Relaxed surfaces of TeTa8GeO25 (I-4)

Miller indices refer to the conventional cell with roughly a = 15.7 Å, c = 3.8 Å. A slab's termination, or an adsorbate's site, needn't be the most stable one. Unless it was free, the lattice is the bulk crystal's, which may come from another functional.

A (101) slab (3 Ge, 75 O, 24 Ta and 3 Te atoms), relaxed in r2SCAN with the first 37 atoms held:
105
Lattice="11.2153 0 0 0.325 11.2105 0 0 0 25.785" pbc="T T F"
O 0.325 0.316 10.916
O 5.865 7.361 11.159
O 4.575 9.918 11.336
O 9.483 5.756 11.481
Ta 6.702 9.05 11.524
O 8.389 8.401 11.715
O 1.819 4.201 11.834
Ge 5.933 5.763 11.844
Ta 10.303 7.716 11.96
O 7.292 10.877 12.002
O 0.781 6.958 12.095
O 5.703 2.218 12.183
Ta 7.687 1.34 12.38
Ta 2.625 6.293 12.369
O 10.843 9.493 12.361
O 4.338 5.429 12.452
O 9.479 0.748 12.59
Te 0 0 12.771
O 8.307 3.237 12.838
O 3.225 7.965 12.752
O 2.062 10.464 12.944
O 7.215 5.794 13.018
O 0.696 1.716 13.189
Ta 8.905 4.907 13.233
Ta 3.854 9.871 13.161
O 10.769 4.263 13.386
O 5.837 8.993 13.36
O 4.237 0.323 13.601
Ta 1.237 3.494 13.583
O 9.723 7.011 13.697
O 3.16 2.818 13.779
Ta 4.849 2.171 13.959
O 2.057 5.455 14.06
O 6.963 1.291 14.217
O 5.663 3.838 14.455
O 11.215 10.895 14.626
O 5.215 6.729 14.869
O 6.681 8.176 7.141
O 9.139 9.139 7.609
O 7.652 0.507 7.668
O 5.46 10.5 7.706
O 10.079 6.424 7.808
O 1.381 7.678 7.897
Ta 7.287 9.94 7.862
O 4.787 6.185 8.017
O 2.39 5.051 8.213
Ge 6.336 6.87 8.203
Ta 10.713 8.28 8.278
O 6.336 2.822 8.516
Ta 2.971 6.905 8.612
Ta 8.156 2.092 8.731
O 8.921 3.858 8.67
Te 0.453 0.582 9.031
O 3.937 8.516 9.004
O 11.4 9.866 8.951
O 9.812 1.286 9.108
O 7.645 6.302 9.098
O 2.763 11.067 9.207
Ta 9.57 5.522 9.368
Ta 4.434 10.463 9.39
O 1.234 2.449 9.476
O 6.901 9.595 9.633
O 11.293 4.902 9.718
Ta 1.874 4.117 9.807
O 4.917 0.907 9.918
O 3.749 3.475 10.012
O 10.24 7.616 9.972
Ta 5.431 2.772 10.19
O 2.671 6.307 10.359
O 7.594 1.896 10.503
O 6.249 4.473 10.722
O 3.885 9.295 15.035
O 8.882 4.894 15.179
Ta 6.087 8.451 15.327
O 7.76 7.733 15.49
O 1.131 3.574 15.562
Ge 5.318 5.145 15.581
Ta 9.689 7.126 15.746
O 0.201 6.334 15.795
O 6.628 10.31 15.779
O 4.762 1.603 15.902
O 10.255 8.843 16.047
Ta 7.173 0.776 16.101
O 8.872 0.144 16.197
O 3.731 4.838 16.241
Ta 1.96 5.631 16.226
O 1.595 9.832 16.451
Te 11.035 10.597 16.52
O 0.199 1.216 16.692
O 7.662 2.601 16.662
O 6.593 5.062 16.817
Ta 3.31 9.052 16.784
Ta 8.389 4.387 16.888
O 2.569 7.293 16.911
O 5.132 8.399 17.007
Ta 0.658 2.941 17.256
O 9.104 6.173 17.321
Ta 4.035 1.212 17.58
O 10.103 3.539 17.579
O 1.415 4.721 17.762
O 3.79 10.66 17.808
O 6.08 0.612 17.926
O 2.464 2.187 17.887
O 10.779 10.411 18.268
O 5.514 1.764 18.679

A (101) slab (3 Ge, 75 O, 24 Ta and 3 Te atoms), relaxed in r2SCAN with the first 37 atoms held:
105
Lattice="11.2153 0 0 0.325 11.2105 0 0 0 25.7896" pbc="T T F"
O 6.963 1.291 10.921
O 5.663 3.838 11.159
O 11.215 10.895 11.33
O 5.215 6.729 11.573
O 3.925 9.287 11.75
O 8.833 5.124 11.895
Ta 6.052 8.419 11.937
O 7.739 7.77 12.129
O 1.169 3.57 12.248
Ge 5.283 5.132 12.257
Ta 9.653 7.085 12.374
O 6.642 10.246 12.416
O 11.347 6.327 12.509
O 5.053 1.586 12.597
Ta 7.037 0.708 12.794
Ta 1.975 5.662 12.782
O 10.193 8.861 12.774
O 3.688 4.798 12.865
O 8.829 0.116 13.004
O 2.575 7.334 13.166
Te 10.89 10.579 13.185
O 7.657 2.606 13.252
O 6.565 5.162 13.432
O 1.412 9.833 13.358
O 0.046 1.085 13.603
Ta 8.255 4.276 13.647
Ta 3.203 9.239 13.575
O 10.119 3.631 13.8
O 5.187 8.361 13.774
Ta 0.587 2.863 13.997
O 3.912 10.902 14.014
O 9.073 6.38 14.111
O 2.51 2.186 14.193
Ta 4.199 1.539 14.372
O 1.407 4.824 14.473
O 6.313 0.659 14.63
O 5.013 3.206 14.869
O 6.28 4.751 6.912
O 6.081 7.607 7.501
O 0.014 0.272 7.652
Ge 5.893 5.932 8.095
O 8.504 8.548 8.139
O 7.298 11.079 8.15
O 9.459 5.875 8.24
O 4.736 9.859 8.202
O 0.744 7.052 8.315
Ta 6.618 9.248 8.3
O 4.148 5.844 8.469
O 1.71 4.433 8.629
Ta 10.128 7.701 8.705
O 5.709 2.192 8.943
Ta 2.383 6.306 9.042
Ta 7.512 1.45 9.143
O 8.284 3.24 9.132
O 10.856 9.385 9.234
Te 11.058 0.023 9.453
O 9.246 0.669 9.466
O 7.04 5.738 9.451
O 3.033 8.027 9.551
O 2.028 10.625 9.614
Ta 8.829 4.94 9.757
Ta 3.699 9.888 9.812
O 0.53 1.793 9.877
O 10.644 4.313 10.124
O 6.222 8.955 10.07
Ta 1.174 3.526 10.194
O 4.239 0.304 10.365
O 3.092 2.862 10.411
O 9.677 7.082 10.403
Ta 4.773 2.17 10.608
O 2.048 5.61 10.779
O 10.429 10.307 15.034
O 4.788 6.094 15.367
O 3.271 8.603 15.434
O 8.273 4.318 15.596
Ta 5.508 7.875 15.722
O 7.219 7.271 15.915
O 0.565 2.967 16.005
Ge 4.77 4.497 16.042
O 10.815 5.674 16.202
Ta 9.082 6.48 16.156
O 5.816 9.758 16.209
O 3.86 0.938 16.252
O 9.752 8.136 16.528
Ta 6.411 0.192 16.602
Ta 1.361 5.012 16.615
O 3.155 4.269 16.654
O 1.051 9.217 16.812
O 7.151 2.024 16.938
Te 10.508 9.971 16.905
O 8.309 10.639 16.871
O 11.033 0.622 17.154
Ta 2.76 8.382 17.195
Ta 7.843 3.742 17.304
O 6.02 4.384 17.306
O 1.949 6.68 17.347
O 4.553 7.771 17.441
Ta 0.162 2.356 17.734
O 8.513 5.566 17.746
Ta 3.436 0.541 17.981
O 9.573 2.907 18.033
O 0.87 4.156 18.199
O 3.166 10.013 18.248
O 5.276 0.511 18.352
O 1.98 1.652 18.493

A (211) slab (4 Ge, 100 O, 32 Ta and 4 Te atoms), relaxed in r2SCAN with the first 51 atoms held:
140
Lattice="11.2153 0 0 -0.975 12.4094 0 0 0 28.191" pbc="T T F"
O 4.248 0.727 11.69
O 0.761 11.918 11.865
Ta 8.265 5.894 12.007
O 9.544 10.783 11.964
Ge 4.958 6.633 12.111
O 7.08 9.548 12.149
O 4.577 8.326 12.217
O 1.407 6.855 12.397
Ta 2.553 11.569 12.387
O 10.109 5.524 12.624
O 7.666 4.324 12.699
Ta 9.003 9.123 12.711
O 5.053 3.137 12.826
O 10.89 0.856 12.948
O 4.537 10.983 13.07
Ta 0.587 4.997 13.185
O 1.933 9.774 13.155
O -0.529 8.624 13.328
Ta 7.037 2.552 13.511
O 8.183 7.266 13.501
O 5.025 5.761 13.614
O 2.501 4.595 13.791
Ta 1.335 8.199 13.836
O 0.047 3.334 13.926
O 8.828 2.206 14.039
O 6.328 0.956 14.152
O 2.627 12.222 14.237
Ta 4.188 4.189 14.332
O 3.025 7.617 14.539
O 8.421 9.602 14.536
Te 10.565 1.711 14.624
O 0.517 6.235 14.722
O 5.902 8.248 14.774
O 3.598 2.438 15.041
O 6.315 3.605 15.001
Ta 4.741 11.671 14.97
O 1.086 1.22 15.216
O 9.869 0.085 15.315
Ta 7.615 7.605 15.358
Ge 4.308 8.344 15.462
O 6.43 11.259 15.5
O 3.927 10.038 15.568
Ta 2.878 0.871 15.738
O 0.757 8.567 15.748
O 7.016 6.035 16.05
O 9.459 7.236 15.975
Ta 8.353 10.834 16.062
O 4.403 4.849 16.177
O 10.24 2.567 16.299
O 4.862 0.285 16.421
O 1.283 11.486 16.506
O 6.592 8.499 6.651
O 3.92 12.302 7.034
O 5.304 3.01 7.226
Ta 5.821 1.202 7.701
O 7.659 4.217 7.658
O 4.078 8.588 7.702
O 5.536 6.009 7.981
O 9.7 6.037 7.958
O 2.034 1.996 8.075
Ta 5.944 7.886 8.15
Te -0.094 10.646 8.06
O 7.606 0.678 8.195
Ge 5.968 4.336 8.197
O 10.361 8.991 8.45
O 1.683 10.301 8.474
O 10.888 3.515 8.608
Ta 9.166 4.183 8.82
O 7.73 7.808 8.929
O 2.051 4.874 9.039
Ta 3.271 9.368 9.183
Ta 9.638 7.34 9.262
Ta 1.443 2.973 9.369
O 5.54 1.248 9.557
O -0.659 11.507 9.594
O 8.488 2.73 9.747
O 5.262 9.163 9.736
O 5.657 3.869 9.867
O 0.139 6.826 9.945
O 2.492 7.915 9.86
Ta 7.724 0.872 10.141
O 8.881 5.484 10.207
O 3.127 2.855 10.5
Ta 1.889 6.073 10.462
O 0.601 1.63 10.57
O 9.467 0.381 10.661
O 6.039 11.623 10.687
O 3.344 10.525 10.835
Ta 4.828 2.484 10.991
O 3.705 5.899 11.121
O 9.113 7.857 11.196
Te -0.001 0.033 11.297
O 1.092 4.522 11.386
O 6.535 6.489 11.368
O 6.906 1.861 11.642
Ta 5.407 9.976 11.588
Ta -0.023 6.684 16.566
O 10.019 10.276 16.602
Ta 6.366 4.333 16.931
O 7.521 9.014 16.926
O 4.303 7.489 16.993
O 1.854 6.271 17.143
Ta 0.657 9.923 17.141
O 10.645 5.025 17.242
O 8.167 3.914 17.403
O 5.701 2.606 17.473
O 2.895 1.492 17.607
Ta 3.586 5.877 17.788
O 7.784 11.411 17.867
Te 9.913 3.379 17.991
O -0.089 8.089 18.146
O 2.202 9.459 18.205
O 5.179 9.878 18.209
O 5.527 5.255 18.304
Ta 5.035 1.122 18.45
O 9.197 1.667 18.541
O 0.464 2.725 18.507
O 2.814 4.172 18.625
O -0.135 11.019 18.725
Ta 6.972 9.421 18.844
Ge 3.618 10.155 18.95
O 3.314 11.844 19.048
Ta 2.266 2.474 19.068
Ta 8.479 0.108 19.344
O 6.707 0.784 19.292
O 8.794 9.068 19.502
O 9.68 4.126 19.648
O 3.507 6.614 19.552
O 4.107 2.08 19.742
O 6.325 7.967 19.831
Ta -0.668 8.656 19.951
O 6.862 10.838 20.116
Ta -0.351 11.844 20.323
O 1.666 0.994 20.363
O 3.729 9.407 20.549
O 9.084 12.376 20.503
Ta 4.59 7.709 20.639
O 10.505 7.247 20.918
O -0.097 10.179 21.17
O 4.646 7.159 22.275

A (121) slab (4 Ge, 100 O, 32 Ta and 4 Te atoms), relaxed in r2SCAN with the first 60 atoms held:
140
Lattice="11.2153 0 0 0.975 12.4094 0 0 0 28.7662" pbc="T T F"
O 6.565 3.744 11.813
O 10.119 2.172 11.919
Ta 8.255 2.833 11.873
Ta 4.199 0.005 11.999
O 2.51 0.676 11.977
Ta 0.587 1.38 11.962
O 7.288 11.498 12.015
O 11.215 9.842 12.105
Ta 9.653 5.895 12.248
O 3.925 8.182 12.185
Ta 1.975 4.414 12.284
O 11.347 5.131 12.346
O 7.739 6.621 12.277
Ta 6.052 7.298 12.266
O 3.688 3.565 12.463
O 7.657 1.358 12.749
Ge 5.283 4.065 12.943
O 4.562 10.758 12.892
O 1.021 12.211 12.868
O 5.215 5.794 13.119
O 8.833 4.166 13.291
O 1.169 2.578 13.419
O 5.053 0.581 13.679
O 9.804 11.466 13.73
Ta 3.854 9.303 13.809
O 2.062 9.934 13.839
Te 11.54 10.698 13.781
Ta 8.012 12.093 13.753
O 5.837 8.405 13.882
O 9.723 6.414 14.152
O 2.057 4.821 14.271
O 5.663 3.159 14.378
O 7.292 10.61 14.614
O 10.843 9.181 14.686
O 3.225 7.607 14.769
Ta 8.905 4.545 15.224
O 7.215 5.455 15.164
Ta 4.849 1.717 15.35
O 3.16 2.388 15.328
Ta 1.237 3.092 15.313
O 10.769 3.884 15.27
O 6.963 0.8 15.366
O 4.575 9.893 15.536
O 11.865 11.554 15.456
Ta 2.625 6.126 15.635
Ta 10.303 7.606 15.599
O 8.389 8.333 15.628
Ta 6.702 9.009 15.617
O 0.781 6.842 15.697
O 4.338 5.276 15.814
O 8.307 3.069 16.1
O 4.237 0.06 16.243
O 0.696 1.513 16.219
Ge 5.933 5.777 16.294
O 5.865 7.506 16.47
O 9.483 5.878 16.642
O 1.819 4.289 16.77
O 5.703 2.292 17.03
O 9.479 0.768 17.081
Ta 7.687 1.395 17.104
O 0.625 1.244 7.644
O 8.285 2.747 7.627
O 5.861 10.65 7.59
O 9.523 5.513 7.681
O 2.048 3.939 7.937
O 9.349 0.155 8.139
O 5.842 1.656 8.242
O 2.702 11.258 8.197
Ta 7.724 1.185 8.533
O 6.886 5.075 8.64
Ta 12.142 12.163 8.609
Ta 8.998 4.257 8.705
O 6.341 9.73 8.653
Ta 1.261 2.684 8.816
O 3.634 6.491 8.773
Ta 4.359 10.65 8.792
O 10.533 8.124 8.853
O 2.962 1.472 9.033
O 10.666 3.357 9.017
Ta 5.173 5.361 9.152
O 7.916 11.889 9.287
Ge 4.563 1.969 9.384
O 3.86 9.019 9.446
O 4.507 3.732 9.631
O 11.643 10.566 9.603
O 8.065 2.052 10.122
O 0.377 0.689 10.166
Ta 7.416 10.413 10.346
O 5.18 11.376 10.313
Ta 3.192 7.483 10.403
Te 10.901 8.966 10.366
O 5.257 6.477 10.648
O 1.51 8.186 10.564
O 9.102 9.751 10.569
O 9 4.68 10.782
O 1.45 3.064 10.941
O 5.04 1.373 10.966
O 6.503 8.858 11.16
O 2.629 5.832 11.341
O 10.245 7.48 11.513
Ta 4.449 11.008 17.134
O 2.729 11.702 17.085
Te 0.981 12.391 17.069
O 6.326 9.767 17.435
O 10.495 8.296 17.513
O 2.699 6.684 17.57
O 6.327 4.92 17.759
O 3.561 9.315 17.905
O 11.573 10.848 17.977
O 8.137 12.1 18.122
O 7.847 7.381 18.404
O 3.801 4.289 18.64
O 11.37 5.689 18.63
Ta 9.603 6.524 18.621
Ta 5.448 3.482 18.709
Ta 1.927 4.966 18.689
Ge 6.492 8.414 18.652
O 0.473 0.703 18.841
O 7.459 2.311 18.776
Ta 3.176 7.869 18.969
Ta 11.084 9.304 19.047
O 4.952 11.504 18.973
O 9.952 2.848 19.193
O 5.062 7.743 19.412
O 4.585 1.937 19.589
O 1.431 3.317 19.615
O 1.573 8.838 19.63
Ta 8.154 11.136 19.706
O 8.927 5.287 19.84
O 7.207 9.563 19.833
O 10.15 7.86 19.906
O 2.525 6.245 19.966
O 9.914 10.586 20.03
Te 11.346 2.064 20.106
Ta 8.256 3.527 20.168
O 6.364 3.974 20.301
Ta 4.405 0.285 20.364
O 7.217 12.175 20.939
O 3.128 0.331 21.545
O 8.75 2.845 21.691
